Relaxed structures from a DFT study of these cases:
- HfCl4 adsorbed on a full inhibitor layer of butanethiol (bound by BuSH + OH* → C4H9S* + H2O; 3.0 per nm²) on hydroxylated monoclinic ZrO2(-111), with 4.5 bridging OH per nm²
- the reaction O-H* + HfCl4 → O-HfCl3* + HCl at a full inhibitor layer of butanethiol (bound by BuSH + OH* → C4H9S* + H2O; 3.0 per nm²) on hydroxylated monoclinic ZrO2(-111), with 4.5 bridging OH per nm²
- the reaction [C4H9S]* + HfCl4 → Cl* + [C4H9S]HfCl3 at a full inhibitor layer of butanethiol (bound by BuSH + OH* → C4H9S* + H2O; 3.0 per nm²) on hydroxylated monoclinic ZrO2(-111), with 4.5 bridging OH per nm²
- HfCl4 adsorbed on a full inhibitor layer of butanethiol (bound by BuSH + OH* → C4H9S* + H2O; 3.0 per nm²), less one molecule per cell, on hydroxylated monoclinic ZrO2(-111), with 4.5 bridging OH per nm²
- the reaction O-H* + HfCl4 → O-HfCl3* + HCl at a full inhibitor layer of butanethiol (bound by BuSH + OH* → C4H9S* + H2O; 3.0 per nm²), less one molecule per cell, on hydroxylated monoclinic ZrO2(-111), with 4.5 bridging OH per nm²
- the reaction [C4H9S]* + HfCl4 → Cl* + [C4H9S]HfCl3 at a full inhibitor layer of butanethiol (bound by BuSH + OH* → C4H9S* + H2O; 3.0 per nm²), less one molecule per cell, on hydroxylated monoclinic ZrO2(-111), with 4.5 bridging OH per nm²

They can include metastable forms and reference structures, such as a clean host or a free molecule. Learned potentials proposed many of the starting structures, and made any amorphous part.

A slab (C12Cl4H36HfO75S3Zr36), relaxed in r2SCAN+rVV10 with the first 45 atoms held:
167
Lattice="11.9703 0 0 -4.9808 11.1149 0 0 0 30" pbc="T T F"
H 0.136 2.003 6.001
H 6.455 5.707 6.001
H 0.808 9.414 6
H 7.439 2.711 6.131
H 1.79 6.416 6.131
H -3.862 10.115 6.135
O -0.314 2.757 6.399
O 6.005 6.461 6.4
O 0.357 10.167 6.4
O 7.946 3.331 6.665
O 2.297 7.037 6.664
O -3.355 10.739 6.665
O 10.665 0.424 7.316
O 5.014 4.129 7.315
O -0.636 7.834 7.316
O 4.149 0.677 7.63
O 8.146 0.699 7.563
Zr 9.684 2.355 7.648
O -1.501 4.382 7.631
O 2.496 4.404 7.561
Zr 4.033 6.059 7.648
O -3.155 8.109 7.562
O 4.819 8.087 7.63
Zr -1.617 9.764 7.648
Zr 3.741 2.632 8.046
Zr -1.91 6.337 8.046
Zr 4.411 10.042 8.046
Zr 6.226 0.108 8.101
Zr 0.575 3.813 8.1
Zr 6.894 7.518 8.101
O 1.751 2.014 8.175
O 8.07 5.719 8.178
O 2.42 9.424 8.178
Zr 0.501 0.4 8.405
Zr 6.821 4.106 8.405
Zr 1.17 7.811 8.405
O 5.89 2.14 8.743
O 0.24 5.845 8.743
O 6.559 9.55 8.743
O -0.659 2.231 9.026
O 5.661 5.936 9.027
O 0.01 9.641 9.027
O 8.57 3.07 9.241
O 2.919 6.775 9.241
O -2.731 10.48 9.241
O 3.801 3.014 9.998
O -1.845 6.732 9.967
O 4.462 10.417 9.986
O 6.682 0.186 10.328
O 1.041 3.893 10.313
O 7.335 7.6 10.304
O 0.251 0.328 10.542
O 6.556 4.017 10.541
O 0.919 7.721 10.548
Zr -0.086 5.726 10.833
Zr 6.221 9.45 10.84
Zr 5.547 2.038 10.876
O 4.246 0.464 11.026
O -1.409 4.166 10.998
O 4.918 7.874 11.067
Zr -0.274 2.344 11.161
Zr 6.04 6.034 11.161
Zr 0.401 9.738 11.184
Zr 8.621 3.549 11.251
Zr 2.97 7.253 11.28
Zr -2.675 10.973 11.259
O 9.741 1.731 11.412
O 4.093 5.438 11.424
O -1.551 9.139 11.43
Zr -2.881 7.571 11.539
Zr 8.42 0.16 11.585
Zr 2.803 3.852 11.604
O 1.801 1.886 11.902
O 8.093 5.576 11.854
O 2.479 9.258 11.909
O 7.302 2.002 12.105
O 1.653 5.681 12.094
O -4 9.411 12.065
O -1.168 6.547 12.39
O 5.22 10.335 12.428
O 4.563 2.916 12.495
O -0.198 2.858 13.163
O 6.062 6.444 13.218
O 0.482 10.284 13.178
O 8.949 3.654 13.424
O -2.333 11.059 13.42
O 3.359 7.301 13.534
O -3.217 7.464 13.632
O 8.083 0.051 13.677
O 2.545 3.844 13.74
Zr 1.497 1.785 14.037
Zr 7.869 5.459 14.005
O 0.864 7.605 13.963
Zr 2.188 9.183 14.066
O 0.274 0.182 14.27
Zr 7.73 2.074 14.313
O 6.557 3.889 14.35
Zr 2.006 5.811 14.286
Zr -1.097 7.008 14.309
Zr -3.521 9.484 14.268
Zr 5.246 10.729 14.367
Zr 4.585 3.271 14.518
O 5.774 1.506 14.726
O 9.809 1.573 14.717
O 0.132 5.238 14.747
O 6.49 8.924 14.684
O -1.474 8.97 14.704
Zr -0.638 11.012 14.746
Zr -1.315 3.606 14.764
Zr 5.147 7.399 14.783
O 3.288 1.746 15.073
O -2.326 5.49 15.076
O 4.016 9.203 15.08
O 3.941 5.366 15.406
O 6.867 6.345 15.63
O 0.375 2.613 15.672
O 1.065 10.039 15.688
H 0.825 3.056 16.413
H 7.216 6.594 16.49
S 8.821 2.916 16.647
H 1.258 9.825 16.606
S -2.569 10.207 16.641
S 1.961 7.144 16.682
H -0.315 7.83 16.691
H 6.533 11.055 16.748
H 7.162 4.563 17.16
H -0.146 6.1 17.175
Cl 4.851 3.242 17.264
C 0.249 7.109 17.305
H 1.56 1.235 17.363
Cl 5.007 7.497 17.438
Hf 3.624 5.364 17.495
H 9.213 5.888 17.57
C 1.435 0.209 17.706
C 7.981 4.124 17.725
C 6.96 10.919 17.753
H 9.202 0.071 17.865
Cl 1.612 4.124 18
H 6.883 9.85 17.982
H 11.094 1.658 18.434
C 8.835 5.217 18.352
H -0.01 9.656 18.369
H 7.524 3.523 18.515
H 1.877 0.141 18.703
C 11.11 0.608 18.744
H 1.656 9.126 18.674
C 9.687 0.073 18.846
H 9.714 4.787 18.846
C 0.182 7.556 18.757
H 7.032 6.268 18.877
C 0.613 8.998 18.99
H -0.855 7.437 19.081
H -3.073 7.944 19.134
H 4.7 10.163 19.225
C 7.976 5.99 19.357
H 0.786 6.876 19.368
H 9.074 0.688 19.507
H 11.59 0.575 19.728
Cl 4.122 5.517 19.814
C 8.623 7.242 19.928
H 7.693 5.315 20.171
H -2.445 7.003 20.497
C 0.477 9.406 20.451
H 7.936 7.757 20.602
H 0.786 10.44 20.606
H -0.558 9.312 20.786
H 1.095 8.771 21.09

A slab (C8ClH27O75S2Zr36), relaxed in r2SCAN+rVV10 with the first 45 atoms held:
149
Lattice="11.9703 0 0 -4.9808 11.1149 0 0 0 30" pbc="T T F"
H 0.136 2.003 6.001
H 6.455 5.707 6.001
H 0.808 9.414 6
H 7.439 2.711 6.131
H 1.79 6.416 6.131
H -3.862 10.115 6.135
O -0.314 2.757 6.399
O 6.005 6.461 6.4
O 0.357 10.167 6.4
O 7.946 3.331 6.665
O 2.297 7.037 6.664
O -3.355 10.739 6.665
O 10.665 0.424 7.316
O 5.014 4.129 7.315
O -0.636 7.834 7.316
O 4.149 0.677 7.63
O 8.146 0.699 7.563
Zr 9.684 2.355 7.648
O -1.501 4.382 7.631
O 2.496 4.404 7.561
Zr 4.033 6.059 7.648
O -3.155 8.109 7.562
O 4.819 8.087 7.63
Zr -1.617 9.764 7.648
Zr 3.741 2.632 8.046
Zr -1.91 6.337 8.046
Zr 4.411 10.042 8.046
Zr 6.226 0.108 8.101
Zr 0.575 3.813 8.1
Zr 6.894 7.518 8.101
O 1.751 2.014 8.175
O 8.07 5.719 8.178
O 2.42 9.424 8.178
Zr 0.501 0.4 8.405
Zr 6.821 4.106 8.405
Zr 1.17 7.811 8.405
O 5.89 2.14 8.743
O 0.24 5.845 8.743
O 6.559 9.55 8.743
O -0.659 2.231 9.026
O 5.661 5.936 9.027
O 0.01 9.641 9.027
O 8.57 3.07 9.241
O 2.919 6.775 9.241
O -2.731 10.48 9.241
O 3.802 2.997 9.984
O -1.853 6.703 9.991
O 4.459 10.408 9.987
O 6.68 0.186 10.316
O 1.028 3.897 10.311
O 7.347 7.598 10.324
O 0.237 0.311 10.538
O 6.558 4.02 10.545
O 0.918 7.723 10.543
Zr -0.105 5.734 10.834
Zr 6.228 9.447 10.847
Zr 5.564 2.027 10.853
O 4.249 0.465 11.045
O -1.405 4.171 11.046
O 4.922 7.871 11.056
Zr -0.283 2.328 11.17
Zr 6.044 6.036 11.193
Zr 0.393 9.743 11.173
Zr 8.612 3.55 11.268
Zr 2.984 7.271 11.265
Zr -2.68 10.958 11.264
O 9.735 1.73 11.409
O 4.076 5.433 11.425
O -1.559 9.137 11.408
Zr 2.782 3.837 11.549
Zr 8.422 0.158 11.586
Zr -2.874 7.567 11.584
O 1.781 1.852 11.873
O 8.113 5.568 11.88
O 2.453 9.269 11.897
O 7.294 1.996 12.094
O 1.645 5.698 12.099
O -3.995 9.406 12.087
O 4.554 2.923 12.444
O -1.052 6.64 12.448
O 5.212 10.332 12.427
O -0.224 2.802 13.184
O 6.074 6.436 13.223
O 0.449 10.203 13.194
O 8.934 3.639 13.449
O -2.328 11.061 13.449
O 3.294 7.349 13.474
O 2.434 3.723 13.625
O 8.075 0.054 13.673
O -3.208 7.445 13.655
Zr 1.507 1.754 14.038
Zr 7.84 5.463 14.045
Zr 2.18 9.188 14.061
Zr 2.069 5.727 14.181
O 0.261 0.162 14.276
Zr 7.71 2.057 14.334
Zr -3.559 9.454 14.307
Zr 4.541 3.307 14.398
O 6.543 3.872 14.364
Zr -1.049 6.976 14.397
Zr 5.239 10.695 14.379
O 0.984 7.546 14.525
O 5.753 1.49 14.726
O 6.457 8.902 14.702
O 9.811 1.553 14.767
Zr -1.318 3.567 14.773
O 0.179 5.157 14.793
O -1.475 8.943 14.75
Zr -0.645 11.007 14.777
Zr 5.049 7.329 14.858
O 3.944 5.274 14.966
O 3.29 1.8 15.132
O -2.3 5.469 15.083
O 3.973 9.192 15.073
O 0.39 2.583 15.738
O 6.838 6.371 15.66
O 1.079 10.072 15.736
H 0.893 3.126 16.352
H 0.999 9.508 16.511
H 6.952 6.373 16.613
H 11.468 0.079 16.718
S 8.681 2.862 16.66
S -2.593 10.215 16.65
H 6.83 4.345 17.118
Cl 4.43 7.228 17.277
H 8.911 5.748 17.396
H 1.516 1.213 17.454
C 1.372 0.169 17.731
C 7.694 4.003 17.694
C 6.89 10.9 17.698
H 9.122 0.091 17.83
H 6.788 9.812 17.778
C 8.501 5.175 18.234
H 7.312 3.396 18.519
H 11.033 1.544 18.608
H 6.744 6.38 18.636
H 1.771 0.03 18.739
H -3.237 7.926 18.679
C 11.036 0.461 18.778
H 9.365 4.792 18.788
C 4.628 11.046 18.796
H 4.612 9.974 19.003
C 7.675 6.088 19.139
H 9.005 0.439 19.55
C 8.44 7.338 19.553
H 11.507 0.294 19.753
H 7.359 5.527 20.025
H -2.619 7.079 20.098
H 7.835 7.978 20.198
